Computed properties of Rb4BeAsP (Cm)

This crystal was derived from Cs4BeP2 (R-3m; itself a constructed crystal) by replacing 50% of the P by As in an ordered pattern, then replacing Cs by Rb, then rearranging the As and P atoms into a pattern of space group Cm.

Method
We optimised the atoms and lattice with plane-wave HSE06 in our DFT code, keeping the symmetry. For comparison we relaxed it with r2SCAN (our DFT code) and the machine-learned potential PET-MAD-S 1.6.

Computing times, on virtual CPUs of a shared AMD EPYC server
Method | k-points | One run
HSE06 (our DFT code) | 3×3×3 | 78 s on 6 CPUs
r2SCAN (our DFT code) | 3×3×3 | 1.7 min on 2 CPUs
r2SCAN+D3(BJ)-ATM (our DFT code) | 3×3×3 | 1.7 min on 8 CPUs
MS1 (VASP) | 3×3×3 | not given
DD-RSH-CAM (our DFT code) | 1×2×2 | 77 s on 2 CPUs
PET-MAD-S 1.6 | n/a | under 1 s on 1 CPU
One run is the wall time to compute the 21-atom cell from scratch, at fixed geometry with those k-points, plus any analysis of its bands, orbitals and charges, which differs between methods. One run of DD-RSH-CAM (our DFT code) leaves out the run for its permittivity.

The formation energy's elemental references include orthorhombic P.

Structure
Monoclinic, Cm (No. 8), with a = 10.205 Å, b = 17.676 Å, c = 9.397 Å, β = 111.2°
Be 4b (0.3285, 1/3, 0.985), 2a (0.3354, 0, 0.007)
As 4b (0.4078, 0.3335, 0.223), 2a (0.2560, 0, 0.769)
P 2a (0.4107, 0, 0.233), 4b (0.2531, 0.3332, 0.759)
Rb 4b (0.0389, 0.1680, 0.621), 2a (0.5434, 0, 0.622), 2a (0.1264, 0, 0.370), 4b (0.1218, 0.3347, 0.370), 2a (0.7005, 0, 0.115), 4b (0.2072, 0.1645, 0.115), 4b (0.4600, 0.1689, 0.873), 2a (0.9533, 0, 0.873)

Stability
At 0 K, PBEsol in our DFT code finds no imaginary vibration at the zone centre.

Properties
Method | Band gap (eV) | Formation energy (eV/atom) | Volume per atom (Å³) | Bulk modulus (GPa)
HSE06 | 1.45 | −0.418 | 37.62 | n/a
r2SCAN | 1.21 | −0.515 | 37.43 | n/a
PET-MAD-S 1.6 | n/a | −0.505 | 36.98 | 16

In HSE06 the gap is indirect. The hybrid DD-RSH-CAM in our DFT code disagrees on the band gap, giving 2.11 eV. OptB88-vdW in the program VASP disagrees on the band gap, giving 0.70 eV.